Relaxed crystal structures

Sc2InN3 (P63/mcm), relaxed in r2SCAN:
{"group": "P6_3/mcm", "cell": {"a": 5.482, "c": 5.572}, "sites": [["Sc", "4d", "1/3", "2/3", 0], ["In", "2b", 0, 0, 0], ["N", "6g", 0.3504, 0, 0.25]]}

Sc2InN3 (C2/m), relaxed in r2SCAN:
{"group": "C2/m", "cell": {"a": 5.588, "b": 9.675, "c": 5.561, "beta": 109.64}, "sites": [["In", "4g", 0, 0.1667, 0], ["Sc", "2b", 0, 0.5, 0], ["Sc", "2c", 0, 0, 0.5], ["Sc", "4h", 0, 0.3339, 0.5], ["N", "4i", 0.2607, 0, 0.2571], ["N", "8j", 0.249, 0.3373, 0.2599]]}

Sc2InN3 (I4/mmm), relaxed in r2SCAN:
{"group": "I4/mmm", "cell": {"a": 3.215, "c": 13.721}, "sites": [["In", "2a", 0, 0, 0], ["Sc", "4e", 0, 0, 0.3321], ["N", "2b", 0, 0, 0.5], ["N", "4e", 0, 0, 0.1711]]}

Sc2InN3 (P-3m1), relaxed in r2SCAN:
{"group": "P-3m1", "cell": {"a": 3.232, "c": 7.82}, "sites": [["In", "1a", 0, 0, 0], ["Sc", "2d", "1/3", "2/3", 0.6657], ["N", "2d", "1/3", "2/3", 0.175], ["N", "1b", 0, 0, 0.5]]}

Sc2InN3 (Cmc21), relaxed in r2SCAN:
{"group": "Cmc2_1", "cell": {"a": 10.672, "b": 6.168, "c": 5.335}, "sites": [["In", "4a", 0, 0.3292, 0], ["Sc", "8b", 0.1671, 0.832, 0], ["N", "4a", 0, 0.3292, 0.4095], ["N", "8b", 0.1709, 0.8395, 0.3951]]}

Sc2InN3 (I4/mmm), relaxed in r2SCAN:
{"group": "I4/mmm", "cell": {"a": 3.214, "c": 178.186}, "sites": [["In", "2a", 0, 0, 0], ["N", "2b", 0, 0, 0.5], ["In", "4e", 0, 0, 0.4866], ["N", "4e", 0, 0, 0.0134], ["In", "4e", 0, 0, 0.0267], ["N", "4e", 0, 0, 0.4733], ["In", "4e", 0, 0, 0.4599], ["N", "4e", 0, 0, 0.0401], ["In", "4e", 0, 0, 0.0534], ["N", "4e", 0, 0, 0.4466], ["In", "4e", 0, 0, 0.4332], ["N", "4e", 0, 0, 0.0668], ["In", "4e", 0, 0, 0.0801], ["N", "4e", 0, 0, 0.4199], ["Sc", "4e", 0, 0, 0.407], ["N", "4e", 0, 0, 0.0933], ["Sc", "4e", 0, 0, 0.1056], ["N", "4e", 0, 0, 0.3944], ["Sc", "4e", 0, 0, 0.3818], ["N", "4e", 0, 0, 0.1182], ["Sc", "4e", 0, 0, 0.1307], ["N", "4e", 0, 0, 0.3693], ["Sc", "4e", 0, 0, 0.3567], ["N", "4e", 0, 0, 0.1433], ["Sc", "4e", 0, 0, 0.1558], ["N", "4e", 0, 0, 0.3442], ["Sc", "4e", 0, 0, 0.3316], ["N", "4e", 0, 0, 0.1684], ["Sc", "4e", 0, 0, 0.181], ["N", "4e", 0, 0, 0.319], ["Sc", "4e", 0, 0, 0.3065], ["N", "4e", 0, 0, 0.1935], ["Sc", "4e", 0, 0, 0.2061], ["N", "4e", 0, 0, 0.2939], ["Sc", "4e", 0, 0, 0.2814], ["N", "4e", 0, 0, 0.2186], ["Sc", "4e", 0, 0, 0.2312], ["N", "4e", 0, 0, 0.2688], ["Sc", "4e", 0, 0, 0.2563], ["N", "4e", 0, 0, 0.2437]]}

Sc2InN3 (Amm2), relaxed in r2SCAN:
{"group": "Amm2", "cell": {"a": 3.25, "b": 3.245, "c": 174.623}, "sites": [["Sc", "2a", 0, 0, 0], ["N", "2b", 0.5, 0, 0.5011], ["N", "2a", 0, 0, 0.0135], ["Sc", "2b", 0.5, 0, 0.5131], ["Sc", "2a", 0, 0, 0.026], ["N", "2b", 0.5, 0, 0.5263], ["N", "2a", 0, 0, 0.039], ["Sc", "2b", 0.5, 0, 0.5388], ["Sc", "2a", 0, 0, 0.0515], ["N", "2b", 0.5, 0, 0.5517], ["N", "2a", 0, 0, 0.0644], ["Sc", "2b", 0.5, 0, 0.5643], ["Sc", "2a", 0, 0, 0.077], ["N", "2b", 0.5, 0, 0.5771], ["N", "2a", 0, 0, 0.0899], ["Sc", "2b", 0.5, 0, 0.5898], ["Sc", "2a", 0, 0, 0.1025], ["N", "2b", 0.5, 0, 0.6026], ["N", "2a", 0, 0, 0.1154], ["Sc", "2b", 0.5, 0, 0.6153], ["Sc", "2a", 0, 0, 0.128], ["N", "2b", 0.5, 0, 0.6281], ["N", "2a", 0, 0, 0.1409], ["Sc", "2b", 0.5, 0, 0.6407], ["Sc", "2a", 0, 0, 0.1535], ["N", "2b", 0.5, 0, 0.6536], ["N", "2a", 0, 0, 0.1663], ["Sc", "2b", 0.5, 0, 0.6662], ["Sc", "2a", 0, 0, 0.179], ["N", "2b", 0.5, 0, 0.6791], ["N", "2a", 0, 0, 0.1918], ["Sc", "2b", 0.5, 0, 0.6917], ["Sc", "2a", 0, 0, 0.2044], ["N", "2b", 0.5, 0, 0.7046], ["N", "2a", 0, 0, 0.2173], ["Sc", "2b", 0.5, 0, 0.7172], ["Sc", "2a", 0, 0, 0.2299], ["N", "2b", 0.5, 0, 0.7301], ["N", "2a", 0, 0, 0.2428], ["Sc", "2b", 0.5, 0, 0.7427], ["Sc", "2a", 0, 0, 0.2554], ["N", "2b", 0.5, 0, 0.7556], ["N", "2a", 0, 0, 0.2683], ["Sc", "2b", 0.5, 0, 0.7681], ["Sc", "2a", 0, 0, 0.2808], ["N", "2b", 0.5, 0, 0.7811], ["N", "2a", 0, 0, 0.2936], ["Sc", "2b", 0.5, 0, 0.7933], ["In", "2a", 0, 0, 0.3072], ["N", "2b", 0.5, 0, 0.3151], ["In", "2b", 0.5, 0, 0.823], ["N", "2a", 0, 0, 0.8308], ["In", "2a", 0, 0, 0.3387], ["N", "2b", 0.5, 0, 0.3465], ["In", "2b", 0.5, 0, 0.8544], ["N", "2a", 0, 0, 0.8622], ["In", "2a", 0, 0, 0.3701], ["N", "2b", 0.5, 0, 0.3779], ["In", "2b", 0.5, 0, 0.8858], ["N", "2a", 0, 0, 0.8936], ["In", "2a", 0, 0, 0.4015], ["N", "2b", 0.5, 0, 0.4093], ["In", "2b", 0.5, 0, 0.9172], ["N", "2a", 0, 0, 0.925], ["In", "2a", 0, 0, 0.4329], ["N", "2b", 0.5, 0, 0.4407], ["In", "2b", 0.5, 0, 0.9485], ["N", "2a", 0, 0, 0.9564], ["In", "2a", 0, 0, 0.4642], ["N", "2b", 0.5, 0, 0.472], ["In", "2b", 0.5, 0, 0.98], ["N", "2a", 0, 0, 0.9875]]}

Sc2InN3 (P4/nmm), relaxed in r2SCAN:
{"group": "P4/nmm", "origin": 2, "cell": {"a": 3.182, "c": 109.55}, "sites": [["Sc", "2c", 0.25, 0.25, 0.0103], ["N", "2c", 0.25, 0.25, 0.9897], ["N", "2c", 0.25, 0.25, 0.0308], ["Sc", "2c", 0.25, 0.25, 0.9692], ["Sc", "2c", 0.25, 0.25, 0.0513], ["N", "2c", 0.25, 0.25, 0.9487], ["N", "2c", 0.25, 0.25, 0.0719], ["Sc", "2c", 0.25, 0.25, 0.9282], ["Sc", "2c", 0.25, 0.25, 0.0923], ["N", "2c", 0.25, 0.25, 0.9076], ["N", "2c", 0.25, 0.25, 0.1129], ["Sc", "2c", 0.25, 0.25, 0.8872], ["Sc", "2c", 0.25, 0.25, 0.1333], ["N", "2c", 0.25, 0.25, 0.8665], ["N", "2c", 0.25, 0.25, 0.154], ["Sc", "2c", 0.25, 0.25, 0.8462], ["Sc", "2c", 0.25, 0.25, 0.1743], ["N", "2c", 0.25, 0.25, 0.8255], ["N", "2c", 0.25, 0.25, 0.1951], ["Sc", "2c", 0.25, 0.25, 0.8053], ["Sc", "2c", 0.25, 0.25, 0.2152], ["N", "2c", 0.25, 0.25, 0.7843], ["N", "2c", 0.25, 0.25, 0.2358], ["Sc", "2c", 0.25, 0.25, 0.7646], ["In", "2c", 0.25, 0.25, 0.2582], ["In", "2c", 0.25, 0.25, 0.716], ["In", "2c", 0.25, 0.25, 0.3076], ["In", "2c", 0.25, 0.25, 0.6696], ["In", "2c", 0.25, 0.25, 0.3534], ["In", "2c", 0.25, 0.25, 0.6237], ["N", "2c", 0.25, 0.25, 0.4085], ["N", "2c", 0.25, 0.25, 0.4185], ["N", "2c", 0.25, 0.25, 0.5569], ["N", "2c", 0.25, 0.25, 0.5469], ["N", "2c", 0.25, 0.25, 0.4777], ["N", "2c", 0.25, 0.25, 0.4877]]}

Sc2InN3 (P4/nmm), no spin, relaxed in r2SCAN:
{"group": "P4/nmm", "origin": 2, "cell": {"a": 3.185, "c": 37.278}, "sites": [["Sc", "2c", 0.25, 0.25, 0.0299], ["N", "2c", 0.25, 0.25, 0.9698], ["N", "2c", 0.25, 0.25, 0.0907], ["Sc", "2c", 0.25, 0.25, 0.9103], ["Sc", "2c", 0.25, 0.25, 0.1495], ["N", "2c", 0.25, 0.25, 0.8486], ["N", "2c", 0.25, 0.25, 0.2105], ["Sc", "2c", 0.25, 0.25, 0.7912], ["In", "2c", 0.25, 0.25, 0.275], ["In", "2c", 0.25, 0.25, 0.6591], ["N", "2c", 0.25, 0.25, 0.4347], ["N", "2c", 0.25, 0.25, 0.4641]]}

Sc2InN3 (I4mm), relaxed in r2SCAN:
{"group": "I4mm", "cell": {"a": 3.18, "c": 217.976}, "sites": [["Sc", "2a", 0, 0, 0.0002], ["N", "2a", 0, 0, 0.5002], ["N", "2a", 0, 0, 0.0103], ["Sc", "2a", 0, 0, 0.5103], ["Sc", "2a", 0, 0, 0.0206], ["N", "2a", 0, 0, 0.5207], ["N", "2a", 0, 0, 0.031], ["Sc", "2a", 0, 0, 0.531], ["Sc", "2a", 0, 0, 0.0413], ["N", "2a", 0, 0, 0.5413], ["N", "2a", 0, 0, 0.0516], ["Sc", "2a", 0, 0, 0.5516], ["Sc", "2a", 0, 0, 0.0619], ["N", "2a", 0, 0, 0.5619], ["N", "2a", 0, 0, 0.0722], ["Sc", "2a", 0, 0, 0.5722], ["Sc", "2a", 0, 0, 0.0825], ["N", "2a", 0, 0, 0.5826], ["N", "2a", 0, 0, 0.0929], ["Sc", "2a", 0, 0, 0.5929], ["Sc", "2a", 0, 0, 0.1032], ["N", "2a", 0, 0, 0.6032], ["N", "2a", 0, 0, 0.1135], ["Sc", "2a", 0, 0, 0.6135], ["Sc", "2a", 0, 0, 0.1238], ["N", "2a", 0, 0, 0.6238], ["N", "2a", 0, 0, 0.1342], ["Sc", "2a", 0, 0, 0.6341], ["Sc", "2a", 0, 0, 0.1444], ["N", "2a", 0, 0, 0.6445], ["N", "2a", 0, 0, 0.1548], ["Sc", "2a", 0, 0, 0.6548], ["Sc", "2a", 0, 0, 0.1651], ["N", "2a", 0, 0, 0.6651], ["N", "2a", 0, 0, 0.1754], ["Sc", "2a", 0, 0, 0.6754], ["Sc", "2a", 0, 0, 0.1857], ["N", "2a", 0, 0, 0.6858], ["N", "2a", 0, 0, 0.1961], ["Sc", "2a", 0, 0, 0.696], ["Sc", "2a", 0, 0, 0.2063], ["N", "2a", 0, 0, 0.7064], ["N", "2a", 0, 0, 0.2167], ["Sc", "2a", 0, 0, 0.7166], ["Sc", "2a", 0, 0, 0.2269], ["N", "2a", 0, 0, 0.7271], ["N", "2a", 0, 0, 0.2372], ["Sc", "2a", 0, 0, 0.737], ["In", "2a", 0, 0, 0.2487], ["In", "2a", 0, 0, 0.7616], ["In", "2a", 0, 0, 0.2735], ["In", "2a", 0, 0, 0.7852], ["In", "2a", 0, 0, 0.2972], ["In", "2a", 0, 0, 0.8091], ["In", "2a", 0, 0, 0.3208], ["In", "2a", 0, 0, 0.8327], ["In", "2a", 0, 0, 0.3446], ["In", "2a", 0, 0, 0.8566], ["In", "2a", 0, 0, 0.3682], ["In", "2a", 0, 0, 0.8798], ["N", "2a", 0, 0, 0.3968], ["N", "2a", 0, 0, 0.4018], ["N", "2a", 0, 0, 0.9142], ["N", "2a", 0, 0, 0.9192], ["N", "2a", 0, 0, 0.4316], ["N", "2a", 0, 0, 0.4366], ["N", "2a", 0, 0, 0.949], ["N", "2a", 0, 0, 0.954], ["N", "2a", 0, 0, 0.4664], ["N", "2a", 0, 0, 0.4714], ["N", "2a", 0, 0, 0.9838], ["N", "2a", 0, 0, 0.9888]]}

Sc2InN3 (P-3m1), relaxed in r2SCAN:
{"group": "P-3m1", "cell": {"a": 3.219, "c": 47.278}, "sites": [["Sc", "2c", 0, 0, 0.082], ["Sc", "2c", 0, 0, 0.246], ["Sc", "2d", "1/3", "2/3", 0.0273], ["Sc", "2d", "1/3", "2/3", 0.1913], ["Sc", "2d", "1/3", "2/3", 0.6993], ["Sc", "2d", "1/3", "2/3", 0.8634], ["In", "2c", 0, 0, 0.4137], ["In", "2d", "1/3", "2/3", 0.3561], ["In", "2d", "1/3", "2/3", 0.5288], ["N", "1a", 0, 0, 0], ["N", "1b", 0, 0, 0.5], ["N", "2c", 0, 0, 0.164], ["N", "2c", 0, 0, 0.3272], ["N", "2d", "1/3", "2/3", 0.1093], ["N", "2d", "1/3", "2/3", 0.2733], ["N", "2d", "1/3", "2/3", 0.4425], ["N", "2d", "1/3", "2/3", 0.6151], ["N", "2d", "1/3", "2/3", 0.7814], ["N", "2d", "1/3", "2/3", 0.9453]]}
